Relaxed surfaces of K2MgH4 (Pnma)

Miller indices refer to the conventional cell with roughly a = 7.9 Å, b = 6.0 Å, c = 10.6 Å. A slab's termination, or an adsorbate's site, needn't be the most stable one. Unless it was free, the lattice is the bulk crystal's, which may come from another functional.

A (210) slab (64 H, 32 K and 16 Mg atoms), relaxed in r2SCAN with the first 48 atoms held:
112
Lattice="10.7846 0 0 0 14.5037 0 0 0 29.2439" pbc="T T F"
H 4.665 1.379 12.039
H 0.727 8.631 12.039
K 7.562 1.31 12.148
K 8.614 8.562 12.148
Mg 6.251 4.775 12.403
Mg 9.926 12.027 12.403
H 7.096 6.387 12.642
H 9.081 13.639 12.642
K 9.987 4.506 12.83
K 6.19 11.758 12.83
K 0.798 0.683 13.142
K 4.594 7.935 13.142
H 1.703 6.054 13.33
H 3.689 13.306 13.33
Mg 4.533 0.414 13.569
Mg 0.859 7.666 13.569
K 3.222 3.879 13.824
K 2.17 11.131 13.824
H 6.119 3.81 13.933
H 10.058 11.062 13.933
H 9.081 1.802 14.323
H 9.98 7.226 14.267
H 7.096 9.054 14.323
H 6.197 14.478 14.267
H 3.689 1.324 14.92
H 1.703 8.576 14.92
H 0.804 3.152 14.977
H 4.588 10.404 14.977
H 4.665 6.568 15.311
H 0.727 13.82 15.311
K 7.562 6.499 15.42
K 8.614 13.751 15.42
Mg 9.926 2.712 15.675
Mg 6.251 9.964 15.675
H 9.081 4.324 15.913
H 7.096 11.576 15.913
K 6.19 2.443 16.102
K 9.987 9.695 16.102
K 0.798 5.872 16.414
K 4.594 13.124 16.414
H 3.689 3.991 16.602
H 1.703 11.243 16.602
Mg 4.533 5.603 16.841
Mg 0.859 12.855 16.841
K 2.17 1.816 17.096
K 3.222 9.068 17.096
H 10.058 1.747 17.205
H 6.119 8.999 17.205
H 8.373 5.974 8.13
H 7.804 13.226 8.13
H 4.886 0.335 8.618
H 0.506 7.587 8.618
H 0.925 3.586 8.945
H 4.468 10.838 8.945
K 8.841 3.585 9.021
Mg 9.609 7.016 9.026
K 7.335 10.837 9.021
Mg 6.567 14.267 9.026
H 7.592 1.249 9.477
H 8.585 8.501 9.477
K 6.362 6.815 9.794
K 9.815 14.067 9.794
K 4.507 2.625 9.911
K 0.885 9.876 9.911
H 1.59 0.729 10.16
H 3.802 7.981 10.16
Mg 0.985 2.454 10.355
K 1.911 6.028 10.436
Mg 4.408 9.706 10.355
K 3.481 13.28 10.436
H 9.845 6.026 10.626
H 6.331 13.278 10.626
H 7.065 3.877 11.015
H 9.112 11.129 11.015
H 10.068 2.162 11.075
H 6.109 9.414 11.075
H 4.601 5.211 11.631
H 0.791 12.463 11.631
H 1.879 3.296 11.702
H 3.514 10.547 11.702
H 8.906 7.082 17.542
H 7.271 14.334 17.542
H 6.183 5.167 17.613
H 9.994 12.419 17.613
H 4.676 0.964 18.169
H 3.719 6.501 18.229
H 0.717 8.216 18.169
H 1.673 13.753 18.229
H 0.939 4.352 18.618
H 4.453 11.604 18.618
K 8.874 4.35 18.808
K 7.303 11.602 18.808
Mg 6.377 0.672 18.889
Mg 9.8 7.924 18.889
H 6.982 2.397 19.084
H 9.195 9.649 19.084
K 9.9 0.502 19.332
K 6.277 7.753 19.332
K 4.422 3.563 19.45
K 0.97 10.815 19.45
H 2.2 1.877 19.767
H 3.192 9.129 19.767
Mg 1.175 3.363 20.217
K 1.943 6.793 20.223
Mg 4.217 10.614 20.217
K 3.449 14.045 20.223
H 9.86 6.792 20.299
H 6.317 14.044 20.299
H 10.278 2.791 20.626
H 5.899 10.043 20.626
H 2.412 4.404 21.114
H 2.98 11.656 21.114
